Relaxed crystal structures

LiZrNiIn (F-43m), relaxed in HSE06:
{"group": "F-43m", "cell": {"a": 6.303}, "sites": [["Zr", "4a", 0, 0, 0], ["In", "4b", 0.5, 0.5, 0.5], ["Ni", "4c", 0.25, 0.25, 0.25], ["Li", "4d", 0.75, 0.75, 0.75]]}

Li3Zr4Ni4In3Sn (R3m), relaxed in HSE06:
{"group": "R3m", "cell": {"a": 8.847, "c": 10.833}, "sites": [["Sn", "3a", 0, 0, 0], ["In", "9b", 0.1696, 0.8304, 0.3371], ["Zr", "3a", 0, 0, 0.486], ["Zr", "9b", 0.176, 0.824, 0.8413], ["Li", "9b", 0.1658, 0.8342, 0.5859], ["Ni", "3a", 0, 0, 0.7578], ["Ni", "9b", 0.1652, 0.8348, 0.085]]}

Zr4Ni4Cu3In3Sn (R3m), relaxed in HSE06:
{"group": "R3m", "cell": {"a": 8.872, "c": 10.878}, "sites": [["Sn", "3a", 0, 0, 0], ["In", "9b", 0.1677, 0.8323, 0.3327], ["Zr", "3a", 0, 0, 0.4862], ["Zr", "9b", 0.1745, 0.8255, 0.8367], ["Cu", "9b", 0.1662, 0.8338, 0.5817], ["Ni", "3a", 0, 0, 0.7566], ["Ni", "9b", 0.1651, 0.8349, 0.0816]]}

Li3Hf4Ni4In3Sn (R3m), relaxed in HSE06:
{"group": "R3m", "cell": {"a": 8.811, "c": 10.786}, "sites": [["Sn", "3a", 0, 0, 0], ["In", "9b", 0.1693, 0.8307, 0.3361], ["Hf", "3a", 0, 0, 0.4854], ["Hf", "9b", 0.1755, 0.8245, 0.8404], ["Li", "9b", 0.1657, 0.8343, 0.5851], ["Ni", "3a", 0, 0, 0.7572], ["Ni", "9b", 0.1651, 0.8349, 0.0842]]}

Li3Zr4Ni4In3Pb (R3m), relaxed in HSE06:
{"group": "R3m", "cell": {"a": 8.884, "c": 10.852}, "sites": [["Pb", "3a", 0, 0, 0], ["In", "9b", 0.1693, 0.8307, 0.3373], ["Zr", "3a", 0, 0, 0.4865], ["Zr", "9b", 0.1759, 0.8241, 0.8417], ["Li", "9b", 0.1645, 0.8355, 0.5858], ["Ni", "3a", 0, 0, 0.7528], ["Ni", "9b", 0.1672, 0.8328, 0.0864]]}

ScMgNiIn (F-43m), relaxed in HSE06:
{"group": "F-43m", "cell": {"a": 6.521}, "sites": [["Sc", "4a", 0, 0, 0], ["In", "4b", 0.5, 0.5, 0.5], ["Ni", "4c", 0.25, 0.25, 0.25], ["Mg", "4d", 0.75, 0.75, 0.75]]}

Li3Zr4Ni4In3Pb (R3m), relaxed in HSE06:
{"group": "R3m", "cell": {"a": 4.436, "c": 43.42}, "sites": [["Pb", "3a", 0, 0, 0], ["Li", "3a", 0, 0, 0.0644], ["Zr", "3a", 0, 0, 0.1268], ["Ni", "3a", 0, 0, 0.1893], ["In", "3a", 0, 0, 0.2532], ["Zr", "3a", 0, 0, 0.3747], ["Ni", "3a", 0, 0, 0.4385], ["In", "3a", 0, 0, 0.5018], ["Li", "3a", 0, 0, 0.5649], ["Zr", "3a", 0, 0, 0.6275], ["Ni", "3a", 0, 0, 0.6898], ["In", "3a", 0, 0, 0.7516], ["Li", "3a", 0, 0, 0.8145], ["Zr", "3a", 0, 0, 0.8773], ["Ni", "3a", 0, 0, 0.9382]]}

Li3Zr3TiNi4In3Pb (R3m), relaxed in HSE06:
{"group": "R3m", "cell": {"a": 8.799, "c": 10.827}, "sites": [["Pb", "3a", 0, 0, 0], ["In", "9b", 0.1683, 0.8317, 0.3379], ["Ti", "3a", 0, 0, 0.4822], ["Zr", "9b", 0.1752, 0.8248, 0.8417], ["Li", "9b", 0.1587, 0.8413, 0.5836], ["Ni", "3a", 0, 0, 0.7527], ["Ni", "9b", 0.171, 0.829, 0.0883]]}

Li3Zr3TiNi4In3Pb (Cm), relaxed in HSE06:
{"group": "Cm", "cell": {"a": 14.575, "b": 4.408, "c": 7.629, "beta": 99.73}, "sites": [["Pb", "2a", 0, 0, 0], ["In", "2a", 0.7547, 0, 0.26], ["In", "2a", 0.4991, 0, 0.5167], ["In", "2a", 0.2596, 0, 0.7551], ["Li", "2a", 0.9379, 0, 0.3348], ["Li", "2a", 0.697, 0, 0.5734], ["Li", "2a", 0.1926, 0, 0.0685], ["Ti", "2a", 0.8816, 0, 0.6445], ["Zr", "2a", 0.6242, 0, 0.8783], ["Zr", "2a", 0.3798, 0, 0.1246], ["Zr", "2a", 0.1276, 0, 0.3859], ["Ni", "2a", 0.8124, 0, 0.9405], ["Ni", "2a", 0.5663, 0, 0.1994], ["Ni", "2a", 0.3165, 0, 0.4454], ["Ni", "2a", 0.0662, 0, 0.6916]]}

Li3Hf2Zr2Ni4In3Pb (Cm), relaxed in HSE06:
{"group": "Cm", "cell": {"a": 14.681, "b": 4.42, "c": 7.678, "beta": 99.95}, "sites": [["Pb", "2a", 0, 0, 0], ["In", "2a", 0.7523, 0, 0.2548], ["In", "2a", 0.4994, 0, 0.5069], ["In", "2a", 0.2558, 0, 0.753], ["Li", "2a", 0.9374, 0, 0.3209], ["Li", "2a", 0.6912, 0, 0.5679], ["Li", "2a", 0.1911, 0, 0.065], ["Hf", "2a", 0.8802, 0, 0.639], ["Zr", "2a", 0.6224, 0, 0.8737], ["Hf", "2a", 0.3772, 0, 0.1196], ["Zr", "2a", 0.1273, 0, 0.3818], ["Ni", "2a", 0.8107, 0, 0.9426], ["Ni", "2a", 0.5641, 0, 0.1944], ["Ni", "2a", 0.3148, 0, 0.4379], ["Ni", "2a", 0.0671, 0, 0.6881]]}

Li3LuZr3Ni4In3Bi (Cm), relaxed in HSE06:
{"group": "Cm", "cell": {"a": 14.85, "b": 4.463, "c": 7.742, "beta": 99.94}, "sites": [["Bi", "2a", 0, 0, 0], ["In", "2a", 0.7505, 0, 0.2592], ["In", "2a", 0.4973, 0, 0.5142], ["In", "2a", 0.2516, 0, 0.7533], ["Li", "2a", 0.936, 0, 0.33], ["Li", "2a", 0.6884, 0, 0.5681], ["Li", "2a", 0.1912, 0, 0.0705], ["Zr", "2a", 0.8749, 0, 0.6401], ["Zr", "2a", 0.6253, 0, 0.8772], ["Lu", "2a", 0.3752, 0, 0.1211], ["Zr", "2a", 0.1253, 0, 0.3858], ["Ni", "2a", 0.8024, 0, 0.9347], ["Ni", "2a", 0.5672, 0, 0.1985], ["Ni", "2a", 0.3098, 0, 0.4483], ["Ni", "2a", 0.0658, 0, 0.6905]]}

Li6Hf2Zr5TiNi8In6Pb2 (Cm), relaxed in HSE06:
{"group": "Im", "cell": {"a": 14.619, "b": 4.418, "c": 15.302, "beta": 99.83}, "sites": [["Pb", "2a", 0, 0, 0], ["Pb", "2a", 0.9984, 0, 0.497], ["In", "2a", 0.7526, 0, 0.1282], ["In", "2a", 0.7527, 0, 0.6262], ["In", "2a", 0.5001, 0, 0.2532], ["In", "2a", 0.4969, 0, 0.7557], ["In", "2a", 0.2544, 0, 0.3754], ["In", "2a", 0.2597, 0, 0.8755], ["Li", "2a", 0.936, 0, 0.1649], ["Li", "2a", 0.938, 0, 0.6597], ["Li", "2a", 0.6966, 0, 0.2854], ["Li", "2a", 0.6901, 0, 0.7825], ["Li", "2a", 0.1918, 0, 0.0312], ["Li", "2a", 0.1906, 0, 0.5325], ["Ti", "2a", 0.8804, 0, 0.3195], ["Hf", "2a", 0.8801, 0, 0.8192], ["Zr", "2a", 0.6228, 0, 0.4363], ["Zr", "2a", 0.6223, 0, 0.9371], ["Hf", "2a", 0.378, 0, 0.0596], ["Zr", "2a", 0.3775, 0, 0.5598], ["Zr", "2a", 0.1262, 0, 0.1901], ["Zr", "2a", 0.1275, 0, 0.691], ["Ni", "2a", 0.8119, 0, 0.4685], ["Ni", "2a", 0.8096, 0, 0.9704], ["Ni", "2a", 0.5641, 0, 0.0964], ["Ni", "2a", 0.5647, 0, 0.5977], ["Ni", "2a", 0.3148, 0, 0.2183], ["Ni", "2a", 0.3151, 0, 0.7202], ["Ni", "2a", 0.0637, 0, 0.3429], ["Ni", "2a", 0.0681, 0, 0.8441]]}

Li6Hf2Zr5TiNi8In6Pb2 (R3m), relaxed in HSE06:
{"group": "R3m", "cell": {"a": 4.415, "c": 86.417}, "sites": [["Pb", "3a", 0, 0, 0], ["Pb", "3a", 0, 0, 0.3743], ["In", "3a", 0, 0, 0.1257], ["In", "3a", 0, 0, 0.2501], ["In", "3a", 0, 0, 0.501], ["In", "3a", 0, 0, 0.626], ["In", "3a", 0, 0, 0.7501], ["In", "3a", 0, 0, 0.8748], ["Li", "3a", 0, 0, 0.158], ["Li", "3a", 0, 0, 0.2818], ["Li", "3a", 0, 0, 0.4065], ["Li", "3a", 0, 0, 0.5311], ["Li", "3a", 0, 0, 0.7818], ["Li", "3a", 0, 0, 0.9065], ["Ti", "3a", 0, 0, 0.1883], ["Hf", "3a", 0, 0, 0.8132], ["Hf", "3a", 0, 0, 0.5626], ["Zr", "3a", 0, 0, 0.0617], ["Zr", "3a", 0, 0, 0.3133], ["Zr", "3a", 0, 0, 0.4379], ["Zr", "3a", 0, 0, 0.6871], ["Zr", "3a", 0, 0, 0.938], ["Ni", "3a", 0, 0, 0.0937], ["Ni", "3a", 0, 0, 0.2182], ["Ni", "3a", 0, 0, 0.344], ["Ni", "3a", 0, 0, 0.4694], ["Ni", "3a", 0, 0, 0.5938], ["Ni", "3a", 0, 0, 0.719], ["Ni", "3a", 0, 0, 0.8444], ["Ni", "3a", 0, 0, 0.9687]]}

Li6Hf2Zr5TiNi8In6Pb2 (Cm), relaxed in HSE06:
{"group": "Cm", "cell": {"a": 10.102, "b": 10.156, "c": 10.306, "beta": 90.15}, "sites": [["Li", "2a", 0, 0, 0], ["Li", "2a", 0.3089, 0, 0.0054], ["Li", "4b", 0.1478, 0.3418, 0.9952], ["Li", "4b", 0.4049, 0.2512, 0.7697], ["Hf", "4b", 0.1547, 0.3389, 0.289], ["Zr", "2a", 0.316, 0, 0.5952], ["Zr", "2a", 0.982, 0, 0.2884], ["Zr", "2a", 0.9969, 0, 0.6004], ["Zr", "4b", 0.1508, 0.3339, 0.6016], ["Ti", "2a", 0.3127, 0, 0.2907], ["Ni", "2a", 0.5133, 0, 0.1368], ["Ni", "2a", 0.5212, 0, 0.4321], ["Ni", "2a", 0.7757, 0, 0.45], ["Ni", "2a", 0.7835, 0, 0.122], ["Ni", "4b", 0.1551, 0.1252, 0.4279], ["Ni", "4b", 0.1565, 0.1323, 0.1372], ["In", "4b", 0.1567, 0.1427, 0.8288], ["In", "4b", 0.4026, 0.2486, 0.1274], ["In", "4b", 0.4028, 0.2495, 0.4562], ["Pb", "2a", 0.4978, 0, 0.8264], ["Pb", "2a", 0.8039, 0, 0.8275]]}
